Relaxed surfaces of TiZr2Pb3O12 (P2/c)

Miller indices refer to the conventional cell with roughly a = 14.8 Å, b = 5.8 Å, c = 5.3 Å, beta = 90.4°. A slab's termination, or an adsorbate's site, needn't be the most stable one. Unless it was free, the lattice is the bulk crystal's, which may come from another functional.

A (311) slab (96 O, 24 Pb, 8 Ti and 16 Zr atoms), relaxed in r2SCAN+rVV10:
144
Lattice="7.7588 0 0 3.078 19.0092 0 0 0 27.0141" pbc="T T F"
O 6.135 17.616 7.474
O 2.401 11.104 7.719
O 3.804 13.612 7.916
O 2.912 16.859 7.863
O 4.53 1.345 7.976
O 6.548 4.876 8.044
O 3.484 4.238 8.216
O 7.506 7.445 8.332
O 7.046 10.189 8.275
O 1.142 0.986 8.376
O 8.434 13.338 8.498
Pb 10.109 14.933 8.534
Pb 7.799 18.275 8.557
Zr 4.02 11.718 8.704
O 8.189 16.056 8.698
Pb 2.838 2.336 8.762
Pb 4.499 17.84 8.804
O 4.755 7.219 8.864
Ti 6.288 8.648 8.904
Zr 8.637 11.24 8.94
Zr 8.113 5.657 9.029
Pb 7.121 2.119 9.148
O 0.914 3.571 9.05
O 4.435 9.649 9.097
Pb 6.723 14.519 9.08
Zr 4.946 5.162 9.153
O 6.495 0.056 9.459
Ti 3.237 8.217 9.607
O 5.832 12.615 9.551
O 5.093 15.738 9.597
O 2.213 6.56 9.773
O 1.696 9.339 9.852
O 5.534 3.213 10.004
O 6.267 18.679 10.023
O 2.709 12.011 10.13
O 6.84 5.733 10.541
O 6.658 8.729 10.716
O 2.51 14.974 10.674
O 2.995 2.484 10.903
O 3.855 17.73 10.939
O 7.994 11.213 11.005
O 7.786 1.789 11.22
O 4.074 5.073 11.197
O 7.17 14.417 11.193
O 3.593 7.992 11.38
O 8.439 17.412 11.529
Pb 4.351 15.672 11.649
Ti 2.674 6.122 11.733
Zr 8.555 9.26 11.731
Pb 6.452 12.433 11.731
Pb 10.02 18.865 11.725
O 1.322 4.797 11.849
O 4.88 10.923 11.824
Zr 4.805 3.105 11.943
O 5.128 1.09 12.07
Pb 6.624 18.605 12.085
Zr 1.496 2.783 12.24
O 8.653 7.25 12.226
Zr 5.258 8.975 12.239
Pb 3.077 12.134 12.204
O 4.634 13.628 12.176
Pb 8.766 15.404 12.158
Ti 7.288 5.872 12.358
O 5.95 16.625 12.644
O 6.416 4.103 12.739
O 2.23 10.225 12.802
O 9.214 13.307 12.83
O 1.972 0.76 12.898
O 5.886 6.974 12.896
O 2.82 16.148 13.149
O 7.04 9.602 13.168
O 3.321 3.272 13.423
O 3.115 6.328 13.591
O 7.155 -0.002 13.846
O 6.693 12.461 13.865
O 0.55 2.627 14.118
O 4.464 8.841 14.116
O 8.058 15.302 14.184
O 7.284 18.385 14.213
O 7.779 5.498 14.275
O 3.564 11.985 14.37
Ti 6.907 3.729 14.656
Zr 1.178 0.626 14.775
O 5.542 2.351 14.788
Zr 4.939 6.817 14.774
O 4.88 14.982 14.838
Pb 6.437 16.476 14.81
O 9.067 8.511 14.944
Pb 2.89 10.005 14.929
Pb 8.507 13.206 14.856
Zr 1.631 6.495 15.071
O 5.114 4.804 15.166
O 4.634 17.686 15.19
Zr 5.64 0.34 15.283
Ti 3.761 3.479 15.281
Pb 7.253 9.745 15.289
Pb 3.062 16.176 15.283
Pb 5.163 12.938 15.365
O 8.834 11.197 15.485
O 2.843 1.608 15.635
O 2.362 4.527 15.817
O 6.409 7.812 15.795
O 2.344 14.192 15.822
O 9.279 17.397 16.009
O 3.441 7.117 16.111
O 5.659 10.879 16.075
O 7.536 0.872 16.298
O 7.004 13.635 16.34
O 7.355 3.867 16.473
O 6.805 16.598 16.884
O 8.661 6.387 17.01
O 3.247 9.93 16.991
O 4.74 0.262 17.162
O 4.223 3.04 17.241
Ti 3.199 1.384 17.408
O 4.421 12.871 17.418
O 3.682 15.994 17.463
O 7.7 9.545 17.556
Zr 1.49 4.439 17.861
Pb 7.074 7.482 17.866
Pb 2.79 14.09 17.934
O 5.079 18.961 17.918
Zr 6.081 3.944 17.985
O 5.522 6.03 17.964
Ti 7.907 0.953 18.11
O 1.681 2.381 18.15
Zr 8.636 17.37 18.074
Pb 5.015 10.77 18.21
Pb 3.598 7.264 18.252
O 9.084 12.554 18.316
Zr 5.494 16.891 18.311
Pb 1.715 10.335 18.457
Pb 7.164 13.677 18.481
O 8.839 15.272 18.516
O 5.294 8.614 18.638
O 6.689 2.156 18.682
O 10.227 18.421 18.739
O 2.952 5.363 18.798
O 7.646 4.725 18.97
O 1.906 8.256 19.038
O 5.71 14.997 19.098
O 6.602 11.75 19.151
O 7.113 17.505 19.295
O 3.379 10.994 19.54

A (010) slab (48 O, 12 Pb, 4 Ti and 8 Zr atoms), relaxed in r2SCAN+rVV10:
72
Lattice="5.2472 0 0 0.2821 14.9004 0 0 0 25.534" pbc="T T F"
O 2.899 6.089 7.382
O 5.254 8.811 7.382
O 5.122 3.547 7.637
O 3.031 11.353 7.637
O 2.74 1.024 7.741
O 5.413 13.876 7.741
Pb 1.436 4.819 8.177
Pb 1.47 10.081 8.177
Ti 1.312 0 8.338
Pb 4.076 7.45 8.625
Zr 4.007 2.273 8.795
Zr 4.146 12.627 8.795
O 0.409 6.227 9.342
O 2.497 8.673 9.342
O 0.48 1.228 9.38
O 2.432 3.434 9.397
O 0.474 11.466 9.397
O 2.426 13.673 9.38
O 3.061 6.217 10.308
O 5.092 8.683 10.308
O 5.031 3.457 10.436
O 3.122 11.443 10.436
O 3.171 1.235 10.609
O 4.982 13.666 10.609
Pb 1.453 7.45 10.984
Zr 1.409 2.337 11.054
Zr 1.497 12.563 11.054
Pb 4.054 4.893 11.628
Pb 4.099 10.007 11.628
Ti 3.935 0 11.803
O 0.307 1.055 12.206
O 2.322 3.729 12.198
O 0.584 11.172 12.198
O 2.598 13.845 12.206
O 0.453 6.11 12.273
O 2.453 8.791 12.273
O 2.931 1.055 13.328
O 4.945 3.729 13.336
O 3.076 6.11 13.262
O 5.077 8.791 13.262
O 3.208 11.172 13.336
O 5.222 13.845 13.328
Ti 1.312 0 13.731
Pb 1.431 4.893 13.906
Pb 1.475 10.007 13.906
Zr 4.033 2.337 14.48
Pb 4.076 7.45 14.55
Zr 4.12 12.563 14.48
O 0.548 1.235 14.925
O 2.358 13.666 14.925
O 2.407 3.457 15.098
O 0.499 11.443 15.098
O 0.438 6.217 15.226
O 2.468 8.683 15.226
O 5.056 3.434 16.137
O 3.097 11.466 16.137
O 3.103 1.228 16.154
O 3.032 6.227 16.192
O 5.121 8.673 16.192
O 5.05 13.673 16.154
Zr 1.383 2.273 16.739
Zr 1.523 12.627 16.739
Pb 1.453 7.45 16.909
Ti 3.935 0 17.196
Pb 4.06 4.819 17.357
Pb 4.093 10.081 17.357
O 0.116 1.024 17.793
O 2.79 13.876 17.793
O 2.499 3.547 17.897
O 0.407 11.353 17.897
O 0.275 6.089 18.152
O 2.631 8.811 18.152

A (11-1) slab (72 O, 18 Pb, 6 Ti and 12 Zr atoms), relaxed in r2SCAN+rVV10:
108
Lattice="7.7588 0 0 -3.3579 15.3427 0 0 0 26.0677" pbc="T T F"
Pb 4.239 4.353 7.308
O 4.049 11.632 7.345
O 6.312 5.625 7.533
O -0.633 13.792 7.63
O 0.769 8.016 7.881
Zr -2.117 12.494 8.213
O 5.734 3.105 8.268
Zr 2.462 12.262 8.419
Pb -0.139 4.207 8.45
O -0.333 8.548 8.471
O 0.876 11.085 8.452
O 3.822 6.092 8.606
O 1.783 3.46 8.669
O 4.147 13.671 8.74
O 1.618 0.655 8.958
Pb 5.767 7.128 9.075
Ti -0.201 14.712 9.138
O 6.568 0.756 9.258
Pb 2.233 7.251 9.421
O 4.111 8.583 9.351
O -1.823 10.977 9.47
O 1.432 13.742 9.545
O 0.501 5.933 9.707
O 3.829 1.079 9.845
Ti -3.178 15.185 9.821
Zr 5.558 2.158 10.239
Pb 0.117 10.234 10.226
O -1.39 13.715 10.155
O 2.944 11.607 10.255
Zr 2.171 2.273 10.384
O -0.512 3.409 10.403
O 3.981 3.532 10.591
O 1.675 8.893 10.749
Pb 4.427 10.111 10.773
O 5.835 6.064 10.899
O -1.428 8.973 11.211
O 0.788 1.001 11.313
O 3.809 14.247 11.441
O 2.769 6.529 11.452
Zr 2.094 13.144 11.544
O 0.313 11.872 11.571
Pb -0.028 5.073 11.675
O 1.637 3.784 11.93
Pb 4.264 5.108 11.976
O 5.825 1.32 12.126
O 5.195 11.653 12.18
Zr -1.226 13.216 12.23
O 0.592 14.386 12.22
O 3.056 1.737 12.571
O 3.803 9.381 12.663
Ti 7.571 0.276 12.837
O 0.289 6.819 12.786
Pb 2.152 8.057 12.844
O 6.09 4.22 12.86
Ti 4.398 0.645 13.231
Pb -1.3 8.207 13.224
O 2.521 12.044 13.208
O 0.563 9.445 13.282
O 4.808 6.884 13.405
O -2.204 14.527 13.496
O 0.26 1.878 13.848
Zr 2.079 3.049 13.838
O 3.416 4.611 13.888
O 2.786 14.944 13.942
Pb 4.347 11.156 14.091
O -0.785 12.481 14.138
Pb 0.881 11.191 14.393
Zr 6.517 3.12 14.523
O 0.539 4.392 14.496
O 4.802 2.017 14.626
O -1.916 9.735 14.616
O 0.064 15.264 14.755
O 2.281 7.291 14.857
O 2.776 10.2 15.169
Pb 4.184 6.153 15.295
O -0.823 7.371 15.319
O 4.63 12.732 15.477
O 1.364 12.855 15.665
Zr -1.319 13.991 15.684
O 5.667 4.657 15.813
Pb 0.735 6.03 15.842
Zr 3.053 14.106 15.829
O 2.243 2.549 15.913
Ti 4.031 1.08 16.246
O -2.977 15.185 16.223
O 0.352 10.331 16.36
O 7.179 2.522 16.522
O 2.675 5.287 16.598
Pb -1.381 9.013 16.646
O 4.5 7.681 16.717
O 5.401 0.165 16.809
Ti 1.054 1.552 16.93
Pb 2.844 9.136 16.992
O 2.593 0.267 17.11
O 4.464 2.593 17.328
O -0.931 12.804 17.399
O 4.789 10.172 17.462
Zr 6.149 4.002 17.648
O -0.024 5.179 17.616
O 1.185 7.716 17.597
Pb 0.991 12.057 17.618
O 2.877 13.159 17.8
Zr 2.969 3.77 17.854
O 0.083 8.248 18.186
O 1.486 2.472 18.438
O 2.299 10.639 18.535
O 4.562 4.632 18.722
Pb 4.372 11.911 18.76

A (110) slab (48 O, 12 Pb, 4 Ti and 8 Zr atoms), relaxed in r2SCAN+rVV10:
72
Lattice="5.2472 0 0 0.2821 15.9589 0 0 0 25.7357" pbc="T T F"
O 5.32 7.238 7.405
O 2.877 14.995 7.814
O 2.898 4.981 8.183
Pb 4.458 8.925 8.362
O 0.618 10.413 8.413
O 2.298 1.904 8.549
O 5.392 13.277 8.536
Zr 3.677 0.554 8.644
Pb 1.498 6.404 8.671
Ti 1.555 14.356 8.875
O 2.602 8.19 8.952
O 0.65 15.92 9.219
O 4.822 2.394 9.287
O 3.389 10.707 9.363
Pb 3.84 4.161 9.875
Zr 4.329 12.388 10.005
O 0.314 5.42 10.096
Zr 1.239 1.66 10.236
O 5.339 8.253 10.219
Pb 1.645 9.872 10.23
O 2.504 13.446 10.159
O 3.002 0.257 10.478
O 2.887 5.985 10.95
O 2.234 3.281 10.998
O 0.605 11.523 11.081
O 5.1 14.033 11.325
Pb 4.074 7.552 11.811
O 0.313 0.771 11.945
O 4.807 3.67 11.931
O 2.493 8.968 11.95
O 3.254 11.851 11.975
Pb 1.308 4.932 12.087
Ti 4.255 15.523 12.103
Zr 1.614 13.084 12.174
O 2.613 14.765 12.727
O 0.428 6.665 12.854
O 5.101 9.294 12.882
O 2.916 1.194 13.009
Ti 1.274 0.436 13.632
Zr 3.916 2.875 13.562
Pb 4.221 11.027 13.649
O 2.275 4.108 13.76
O 3.036 6.991 13.786
O 0.722 12.289 13.805
O 5.216 15.188 13.791
Pb 1.456 8.407 13.924
O 0.43 1.926 14.41
O 4.925 4.436 14.655
O 3.296 12.678 14.738
O 2.642 9.974 14.786
O 2.527 15.702 15.258
Pb 3.884 6.087 15.505
O 0.191 7.706 15.517
Zr 4.291 14.298 15.5
O 3.025 2.513 15.577
O 5.215 10.539 15.64
Zr 1.201 3.571 15.731
Pb 1.689 11.798 15.86
O 2.14 5.252 16.373
O 0.707 13.565 16.449
O 4.879 0.039 16.516
O 2.928 7.769 16.784
Ti 3.974 1.603 16.861
Pb 4.032 9.555 17.064
Zr 1.852 15.405 17.092
O 0.137 2.682 17.2
O 3.231 14.055 17.187
O 4.911 5.546 17.322
Pb 1.072 7.034 17.374
O 2.631 10.978 17.552
O 2.652 0.964 17.922
O 0.209 8.721 18.33

A (010) slab (72 O, 18 Pb, 6 Ti and 12 Zr atoms), relaxed in r2SCAN+rVV10 with the first 50 atoms held:
108
Lattice="5.2472 0 0 0.2821 14.9004 0 0 0 31.2494" pbc="T T F"
Ti 3.935 0 11.828
O 0.33 1.039 12.178
O 2.302 3.699 12.173
O 0.603 11.201 12.173
O 2.576 13.861 12.178
O 0.428 6.101 12.319
O 2.478 8.799 12.319
O 3.051 6.101 13.215
O 5.102 8.799 13.215
O 2.954 1.039 13.356
O 4.926 3.699 13.361
O 3.227 11.201 13.361
O 5.199 13.861 13.356
Ti 1.312 0 13.706
Pb 1.441 4.855 13.894
Pb 1.465 10.046 13.894
Zr 4.071 2.292 14.544
Pb 4.076 7.45 14.478
Zr 4.082 12.608 14.544
O 0.594 1.222 14.939
O 2.312 13.678 14.939
O 2.421 3.419 15.103
O 0.485 11.481 15.103
O 0.447 6.205 15.181
O 2.459 8.696 15.181
O 5.044 3.419 16.147
O 3.07 6.205 16.069
O 5.083 8.696 16.069
O 3.109 11.481 16.147
O 3.217 1.222 16.311
O 4.936 13.678 16.311
Zr 1.447 2.292 16.706
Zr 1.459 12.608 16.706
Pb 1.453 7.45 16.771
Pb 4.064 4.855 17.355
Pb 4.089 10.046 17.355
Ti 3.935 0 17.544
O 0.33 1.039 17.893
O 2.302 3.699 17.889
O 0.603 11.201 17.889
O 2.576 13.861 17.893
O 0.428 6.101 18.034
O 2.478 8.799 18.034
O 3.051 6.101 18.931
O 5.102 8.799 18.931
O 2.954 1.039 19.071
O 4.926 3.699 19.076
O 3.227 11.201 19.076
O 5.199 13.861 19.071
Ti 1.312 0 19.421
O 2.892 6.109 7.402
O 5.261 8.792 7.402
O 5.119 3.562 7.635
O 3.034 11.338 7.635
O 2.744 1.028 7.717
O 5.409 13.873 7.717
Pb 1.428 4.839 8.185
Pb 1.477 10.062 8.185
Ti 1.312 0 8.299
Pb 4.076 7.45 8.666
Zr 4.006 2.274 8.777
Zr 4.147 12.627 8.777
O 0.481 1.223 9.344
O 2.425 13.678 9.344
O 2.428 3.429 9.376
O 0.403 6.22 9.385
O 2.503 8.681 9.385
O 0.478 11.471 9.376
O 3.05 6.212 10.33
O 5.103 8.688 10.33
O 5.025 3.448 10.426
O 3.128 11.452 10.426
O 3.185 1.232 10.608
O 4.968 13.668 10.608
Zr 1.413 2.32 11.014
Pb 1.453 7.45 11.04
Zr 1.492 12.581 11.014
Pb 4.053 4.865 11.632
Pb 4.1 10.035 11.632
Pb 1.429 4.865 19.617
Pb 1.477 10.035 19.617
Zr 4.037 2.32 20.236
Pb 4.076 7.45 20.209
Zr 4.116 12.581 20.236
O 0.561 1.232 20.641
O 2.344 13.668 20.641
O 2.402 3.448 20.824
O 0.504 11.452 20.824
O 0.426 6.212 20.92
O 2.48 8.688 20.92
O 3.104 1.223 21.905
O 5.052 3.429 21.873
O 3.027 6.22 21.864
O 5.126 8.681 21.864
O 3.101 11.471 21.873
O 5.049 13.678 21.905
Zr 1.382 2.274 22.472
Zr 1.524 12.627 22.472
Pb 1.453 7.45 22.584
Ti 3.935 0 22.951
Pb 4.052 4.839 23.064
Pb 4.101 10.062 23.064
O 0.12 1.028 23.533
O 2.785 13.873 23.533
O 2.495 3.562 23.615
O 0.41 11.338 23.615
O 0.269 6.109 23.848
O 2.637 8.792 23.848

A (311) slab (144 O, 36 Pb, 12 Ti and 24 Zr atoms), relaxed in r2SCAN+rVV10 with the first 74 atoms held:
216
Lattice="7.7588 0 0 3.078 19.0092 0 0 0 33.0738" pbc="T T F"
O 3.322 3.282 13.454
O 3.114 6.318 13.56
O 6.742 12.455 13.837
O 7.181 0.032 14.02
O 4.471 8.807 13.956
O 0.537 2.658 14.242
O 8.103 15.328 14.222
O 7.755 5.518 14.274
O 3.507 11.99 14.256
O 7.281 18.407 14.369
Zr 4.993 6.805 14.668
O 4.893 15.043 14.748
Ti 6.902 3.806 14.762
O 9.092 8.504 14.79
Pb 2.917 9.991 14.772
O 5.534 2.387 14.88
Pb 8.594 13.223 14.872
Zr 1.261 0.688 15.007
Zr 1.626 6.513 15.037
Pb 6.483 16.472 14.952
Pb 7.241 9.738 15.092
O 5.112 4.813 15.164
Pb 5.13 12.986 15.172
Ti 3.744 3.394 15.282
O 8.831 11.167 15.296
Pb 3.048 16.218 15.272
O 4.632 17.706 15.254
Zr 5.653 0.396 15.376
O 6.443 7.802 15.675
O 2.892 1.682 15.77
O 2.351 4.542 15.802
O 5.621 10.882 15.822
O 2.458 14.22 15.788
O 3.465 7.169 16.024
O 9.253 17.402 16.088
O 6.982 13.755 16.207
O 7.532 0.882 16.484
O 7.324 3.918 16.589
O 3.193 10.055 16.867
O 8.681 6.407 16.986
O 6.71 16.641 17.05
O 4.747 0.258 17.272
O 4.206 3.118 17.304
O 7.717 9.59 17.286
O 4.554 12.928 17.251
O 3.733 16.007 17.399
Zr 1.444 4.405 17.698
Ti 3.353 1.406 17.792
O 5.543 6.104 17.819
Pb 7.128 7.591 17.802
O 9.103 12.643 17.778
Pb 5.045 10.823 17.902
O 5.063 18.996 17.91
Pb 2.934 14.072 17.981
Zr 8.55 17.297 18.037
Zr 5.836 4.112 18.066
Pb 3.693 7.338 18.122
O 1.564 2.413 18.194
Pb 9.34 10.586 18.201
Ti 0.196 0.994 18.312
O 5.282 8.766 18.326
Pb 7.258 13.818 18.301
O 8.842 15.306 18.284
Zr 5.183 17.005 18.406
O 2.894 5.402 18.705
O 6.561 2.142 18.832
O 6.669 11.819 18.817
O 10.18 18.291 18.8
O 2.073 8.482 18.852
O 7.675 4.769 19.054
O 5.705 15.002 19.118
O 3.434 11.355 19.237
O 7.061 17.491 19.514
O 3.776 1.518 19.619
O 6.154 17.557 7.591
O 2.425 11.098 7.653
O 3.826 13.602 7.915
O 2.918 16.838 7.935
O 6.511 4.826 8.004
O 4.539 1.296 8.061
O 3.457 4.166 8.231
O 7.49 7.395 8.236
O 7.039 10.169 8.186
O 1.147 0.932 8.443
O 8.436 13.331 8.482
Zr 4.043 11.689 8.649
Pb 10.136 14.905 8.594
Pb 7.807 18.24 8.68
Pb 2.83 2.276 8.839
O 4.739 7.168 8.795
Ti 6.287 8.616 8.801
O 8.213 16.035 8.817
Zr 8.093 5.603 8.948
Zr 8.637 11.225 8.857
Pb 4.503 17.807 8.898
O 0.877 3.52 9.055
Zr 4.925 5.11 9.133
O 4.437 9.604 9.065
Pb 6.719 14.516 9.093
Pb 7.116 2.048 9.218
Ti 3.218 8.148 9.52
O 5.838 12.603 9.534
O 6.505 0.013 9.574
O 2.19 6.506 9.712
O 1.691 9.302 9.734
O 5.078 15.71 9.664
O 5.523 3.182 10.029
O 2.706 11.994 10.052
O 6.27 18.668 10.132
O 6.851 5.685 10.49
O 6.679 8.685 10.602
O 2.536 14.948 10.734
O 8.01 11.186 10.915
O 2.965 2.452 10.978
O 3.874 17.73 11.036
O 4.062 5.052 11.18
O 7.158 14.406 11.206
O 7.78 1.759 11.303
O 3.555 7.956 11.303
Zr 8.582 9.215 11.618
O 8.442 17.441 11.623
Ti 2.653 6.094 11.718
Pb 6.484 12.399 11.709
Pb 4.391 15.673 11.738
O 4.881 10.925 11.753
O 1.317 4.757 11.884
Pb 10.051 18.843 11.895
Zr 4.805 3.102 11.958
Zr 5.241 8.961 12.072
Pb 3.052 12.16 12.107
O 5.133 1.094 12.188
O 8.652 7.213 12.153
O 4.65 13.609 12.202
Pb 8.747 15.414 12.168
Pb 6.612 18.626 12.209
Zr 1.467 2.749 12.347
Ti 7.288 5.815 12.298
O 2.248 10.213 12.66
O 5.994 16.635 12.734
O 6.423 4.086 12.757
O 5.895 6.958 12.794
O 9.205 13.321 12.808
O 7.033 9.593 13.005
O 1.964 0.773 13.056
O 2.808 16.214 13.156
O 7.368 7.596 19.918
O 5.133 4.027 20.017
O 3.143 14.216 20.068
O 0.675 0.715 20.317
O 4.181 7.175 20.34
O 8.729 10.489 20.266
O 4.28 16.851 20.28
O 7.927 13.596 20.414
Zr 5.631 2.051 20.727
Ti 10.646 17.995 20.776
O 1.964 3.706 20.886
Pb 3.564 5.183 20.865
Pb 1.429 8.396 20.905
O 5.526 10.201 20.872
O 9.282 16.596 20.921
Pb 7.123 11.65 20.967
Zr 4.934 14.849 21.002
Zr 2.293 1.698 21.116
O 5.78 0.043 21.19
Pb 7.883 4.966 21.179
Pb 5.785 8.136 21.335
O 5.295 12.884 21.321
Pb 3.691 11.411 21.365
Ti 7.523 17.715 21.356
O 1.733 6.369 21.451
Zr 9.353 14.594 21.456
O 7.076 3.041 21.771
O 6.621 15.853 21.77
O 3.017 9.404 21.868
O 6.114 18.757 21.893
O 6.302 6.079 22.038
O 4.133 2.349 22.096
O 2.166 12.623 22.159
O 7.639 8.862 22.339
O 3.496 15.125 22.471
O 3.325 18.124 22.584
O 3.905 5.141 22.942
O 1.574 1.618 23.045
O 7.47 11.815 23.022
O 8.484 14.507 23.34
O 5.097 8.1 23.41
O 7.986 17.304 23.362
O 8.351 4.787 23.5
O 4.337 11.207 23.54
Ti 6.958 15.661 23.554
Pb 7.741 2.752 23.855
Zr 5.25 18.699 23.941
O 6.22 1.28 24.019
Pb 3.457 9.294 23.981
O 5.738 14.205 24.009
Zr 9.841 18.206 24.126
Pb 4.267 2.525 24.235
Pb 5.673 6.003 24.176
Zr 9.297 12.584 24.217
O 1.962 7.775 24.256
Ti 3.889 15.194 24.273
O 5.436 16.641 24.278
Pb 2.369 5.569 24.394
Zr 6.133 12.12 24.424
Pb 7.798 8.904 24.48
O 5.95 3.868 24.63
O 1.739 10.479 24.592
O 3.641 0.634 24.843
O 2.685 16.414 24.838
O 3.137 13.64 24.888
O 2.558 3.505 25.012
O 7.257 6.971 25.139
O 3.664 18.983 25.07
O 6.35 10.207 25.159
O 7.751 12.711 25.421
O 4.022 6.252 25.482
